Relaxed structures from a DFT study of interstitial H in amorphous InGaZnO4

They can include metastable forms and reference structures, such as a clean host or a free molecule. Learned potentials proposed many of the starting structures, and made any amorphous part.

A periodic cell (Ga24HIn24O96Zn24, charge -1), relaxed in r2SCAN:
169
Lattice="12.8387 0 0 0 12.8387 0 0 0 12.8387" pbc="T T T"
O 2.448 6.083 0.148
O 12.644 9.37 0.109
In 12.666 12.54 0.116
O 9.813 6.534 0.439
O 9.942 9.688 0.448
Zn 11.218 2.721 0.51
O 6.614 3.754 0.471
Zn 3.148 10.585 0.463
In 6.389 12.46 0.476
O 7.181 10.069 0.571
In 0.839 7.682 0.692
In 8.498 8.217 0.671
Zn 9.321 11.57 0.661
In 1.533 2.375 0.859
Ga 5.139 2.778 0.954
O 2.774 8.574 0.986
O 4.968 6.227 1.082
O 1.523 11.654 1.287
O 12.479 1.507 1.466
Zn 8.377 3.691 1.537
O 4.759 11.217 1.501
O 11.168 11.898 1.467
O 5.299 1.082 1.557
Ga 3.403 5.252 1.619
Zn 11.544 9.975 1.666
O 7.995 12.345 1.915
Zn 10.887 5.971 1.963
O 10.501 4.003 2.068
O 1.853 4.064 2.106
O 12.741 6.689 2.3
O 2.467 1.242 2.46
O 4.508 3.752 2.487
In 6.262 9.956 2.454
Zn 4.161 12.755 2.516
O 7.637 8.203 2.596
Zn 6.084 6.748 2.695
O 7.58 5.218 2.833
Ga 3.12 8.176 2.825
Zn 11.599 0.359 2.878
O 7.581 2.4 2.911
Ga 1.608 12.434 2.935
O 2.826 6.346 3.063
O 4.9 8.462 3.146
Ga 8.296 0.748 3.231
O 1.696 9.105 3.475
O 11.301 9.335 3.481
O 10.125 1.362 3.641
In 0.726 5.237 3.638
O 10.086 6.664 3.575
In 2.92 2.863 3.667
Ga 10.634 3.167 3.696
In 6.259 3.793 3.736
Zn 9.318 8.41 3.702
Zn 12.827 8.164 3.78
O 3.107 11.963 4.028
O 0.207 12.652 4.032
Ga 8.766 5.632 4.209
O 12.32 3.602 4.325
O 5.358 5.719 4.342
O 6.119 10.605 4.405
O 9.354 3.954 4.808
O 8.199 12.685 4.829
O 4.333 2.016 4.93
O 2.282 4.421 4.866
Ga 3.551 5.819 4.934
Zn 2.281 10.231 4.907
O 0.039 6.705 5.031
Zn 5.118 9.008 5.113
O 9.064 9.407 5.273
Zn 4.121 0.104 5.44
O 3.404 7.567 5.427
In 11.022 10 5.519
Ga 7.059 11.507 5.683
Zn 9.755 0.617 5.79
O 6.691 3.759 5.808
O 8.193 6.318 5.815
O 0.618 10.31 5.943
O 10.941 12.001 5.912
O 3.753 10.084 6.215
In 0.112 12.365 6.167
Ga 8.47 3.283 6.308
In 12.451 3.211 6.385
In 6.162 6.061 6.385
O 5.801 12.763 6.428
O 6.114 8.135 6.492
O 10.605 2.337 6.58
O 0.649 1.463 6.665
In 4.748 3.097 6.665
O 4.159 5.109 6.698
Zn 7.985 8.723 6.697
Ga 12.564 6.789 6.799
O 8.349 1.538 7.041
O 2.79 12.698 6.959
O 11.611 8.709 7.1
O 0.488 4.856 7.25
In 3.234 8.199 7.344
O 7.44 10.618 7.276
Zn 9.245 6.045 7.454
O 1.113 7.719 7.646
Ga 6.755 0.873 7.7
Ga 3.385 11.146 7.689
O 2.987 2.786 7.787
O 11.155 6.108 7.845
Ga 0.395 9.655 7.827
Ga 2.019 1.266 7.868
O 8.713 4.204 7.904
O 5.911 2.43 8.223
O 12.718 11.453 8.168
In 2.301 4.679 8.278
O 8.811 7.768 8.289
O 2.259 9.881 8.475
Zn 6.099 9.896 8.473
In 9.938 2.133 8.609
O 6.203 5.88 8.556
O 3.034 6.521 8.841
Zn 10.638 8.554 8.841
O 4.718 8.528 8.928
O 4.608 11.217 9.03
O 11.91 3.102 9.056
Ga 11.849 4.974 9.127
O 7.112 0.059 9.291
O 10.253 0.199 9.268
In 6.963 3.971 9.31
Ga 4.805 6.724 9.405
O 1.357 0.749 9.494
Ga 11.529 11.744 9.49
Ga 1.222 7.513 9.587
O 0.615 5.747 9.742
O 12.752 8.893 9.655
O 10.258 10.352 9.664
In 8.522 11.507 9.894
O 8.537 2.648 10.121
Zn 5.389 12.666 10.141
In 8.079 7.513 10.22
O 7.289 9.633 10.151
Zn 3.613 9.798 10.236
O 2.211 3.642 10.334
O 3.962 1.054 10.624
In 0.24 2.195 10.608
O 10.751 5.11 10.629
O 5.361 3.873 10.702
O 7.798 5.399 10.809
O 10.138 7.95 10.803
Ga 2.436 0.05 10.894
Ga 3.854 2.904 10.952
O 2.125 8.186 11.085
H 10.755 0.789 11.222
O 4.613 6.494 11.185
Zn 0.818 9.907 11.218
O 12.25 11.378 11.201
Zn 9.245 4.137 11.295
O 2.478 11.116 11.361
Zn 10.932 9.701 11.574
O 5.855 11.526 11.583
O 11.49 1.234 11.683
In 1.212 5.068 11.668
In 7.956 1.479 11.828
Ga 10.872 6.564 11.762
Ga 6.284 9.682 11.801
O 8.958 12.364 11.768
O 4.497 9.216 11.944
O 1.394 0.956 12.113
O 7.065 7.699 12.068
In 6.121 5.471 12.198
O 12.609 6.49 12.245
Ga 3.602 7.593 12.303
O 0.142 3.44 12.359
O 9.335 2.915 12.798
O 3.552 3.061 12.82

A periodic cell (Ga24HIn24O96Zn24, charge -1), relaxed in HSE06:
169
Lattice="12.8387 0 0 0 12.8387 0 0 0 12.8387" pbc="T T T"
O 2.456 6.08 0.12
O 12.641 9.355 0.126
In 12.672 12.552 0.131
Zn 11.223 2.733 0.512
O 6.611 3.77 0.469
O 9.832 6.591 0.458
O 9.933 9.713 0.479
Zn 3.129 10.586 0.463
In 6.401 12.474 0.475
O 7.161 10.07 0.585
In 0.833 7.67 0.695
In 8.492 8.247 0.673
Zn 9.34 11.604 0.689
In 1.539 2.379 0.85
Ga 5.157 2.768 0.95
O 2.76 8.56 0.969
O 4.978 6.205 1.068
O 1.512 11.671 1.302
O 12.49 1.523 1.463
Zn 8.373 3.692 1.541
O 4.751 11.214 1.481
O 11.192 11.907 1.483
O 5.303 1.077 1.557
Ga 3.412 5.251 1.599
Zn 11.544 9.981 1.692
O 7.996 12.37 1.912
Zn 10.876 5.979 1.984
O 10.509 4.006 2.08
O 1.874 4.06 2.078
O 12.749 6.677 2.297
O 2.468 1.253 2.448
In 6.229 9.942 2.442
O 4.53 3.744 2.48
Zn 4.156 12.744 2.497
O 7.624 8.199 2.58
Zn 6.083 6.742 2.686
O 7.594 5.212 2.849
Ga 3.111 8.162 2.81
Zn 11.612 0.376 2.889
O 7.578 2.402 2.915
Ga 1.607 12.46 2.944
O 2.836 6.338 3.039
O 4.884 8.456 3.139
Ga 8.293 0.755 3.237
O 1.7 9.083 3.481
O 11.309 9.329 3.514
O 10.124 1.372 3.642
In 2.956 2.856 3.64
In 0.748 5.212 3.603
O 10.078 6.66 3.596
Ga 10.638 3.171 3.703
In 6.269 3.801 3.726
Zn 9.296 8.397 3.703
Zn 12.828 8.147 3.81
O 3.104 11.974 4.02
O 0.219 12.69 4.047
Ga 8.773 5.614 4.228
O 12.323 3.602 4.328
O 5.36 5.708 4.333
O 6.105 10.603 4.379
O 9.362 3.939 4.825
O 2.305 4.405 4.811
O 8.195 12.684 4.824
O 4.319 2.005 4.935
Ga 3.56 5.801 4.924
Zn 2.275 10.238 4.898
O 0.063 6.648 5.013
Zn 5.114 9 5.113
O 9.023 9.403 5.257
O 3.384 7.532 5.439
Zn 4.114 0.099 5.455
In 10.954 10.018 5.529
Ga 7.046 11.497 5.658
Zn 9.752 0.63 5.788
O 6.686 3.747 5.787
O 8.194 6.276 5.833
O 10.94 12.015 5.886
O 0.643 10.342 5.96
O 3.746 10.062 6.215
In 0.095 12.359 6.175
Ga 8.45 3.299 6.318
In 12.472 3.17 6.367
In 6.158 6.035 6.376
O 5.819 12.774 6.409
O 6.117 8.088 6.45
O 10.639 2.329 6.614
O 0.665 1.44 6.68
In 4.757 3.073 6.654
O 4.165 5.069 6.676
Zn 7.963 8.707 6.699
Ga 12.73 6.535 6.787
O 8.364 1.552 7.035
O 2.816 12.685 6.986
O 0.621 4.771 7.183
O 11.539 8.881 7.16
O 7.394 10.587 7.236
In 3.195 8.185 7.334
Zn 9.289 6.046 7.448
O 1.063 7.696 7.634
Ga 6.774 0.868 7.684
Ga 3.36 11.109 7.689
O 3.024 2.751 7.804
O 11.224 6.006 7.769
Ga 0.341 9.674 7.815
Ga 2.034 1.247 7.878
O 8.714 4.205 7.91
O 5.941 2.433 8.197
O 12.717 11.489 8.193
In 2.367 4.639 8.301
O 8.819 7.747 8.308
O 6.168 5.845 8.532
O 2.229 9.845 8.455
Zn 6.087 9.924 8.493
In 9.935 2.148 8.616
O 3.028 6.506 8.814
Zn 10.598 8.64 8.849
O 4.705 8.52 8.888
O 4.57 11.203 9.04
O 11.896 3.126 9.108
Ga 11.801 4.981 9.191
O 7.097 0.021 9.257
O 10.264 0.24 9.301
In 6.956 3.975 9.303
Ga 4.798 6.728 9.377
O 1.365 0.777 9.512
Ga 11.521 11.771 9.509
Ga 1.182 7.521 9.57
O 0.594 5.742 9.723
O 12.745 8.907 9.666
O 10.231 10.407 9.719
In 8.504 11.54 9.973
O 8.527 2.664 10.123
Zn 5.382 12.649 10.142
In 8.096 7.534 10.238
O 7.288 9.644 10.152
Zn 3.587 9.776 10.225
O 2.242 3.665 10.334
O 3.959 1.046 10.634
In 0.231 2.19 10.619
O 10.699 5.174 10.647
O 5.364 3.866 10.696
O 7.765 5.425 10.801
O 10.135 7.989 10.822
Ga 2.429 0.053 10.904
Ga 3.864 2.893 10.96
O 2.131 8.18 11.046
H 10.762 0.811 11.242
O 4.627 6.514 11.163
Zn 0.802 9.91 11.218
O 12.248 11.397 11.223
Zn 9.209 4.163 11.294
O 2.465 11.12 11.363
In 1.221 5.077 11.644
Zn 10.923 9.737 11.606
O 5.904 11.532 11.583
O 11.499 1.244 11.703
Ga 10.878 6.615 11.784
Ga 6.281 9.681 11.806
O 8.975 12.405 11.8
In 7.949 1.513 11.852
O 4.494 9.215 11.926
O 1.393 0.96 12.121
O 7.083 7.728 12.066
In 6.098 5.458 12.177
O 12.624 6.497 12.224
O 0.168 3.452 12.339
Ga 3.585 7.598 12.267
O 9.34 2.946 12.797
O 3.569 3.048 12.82
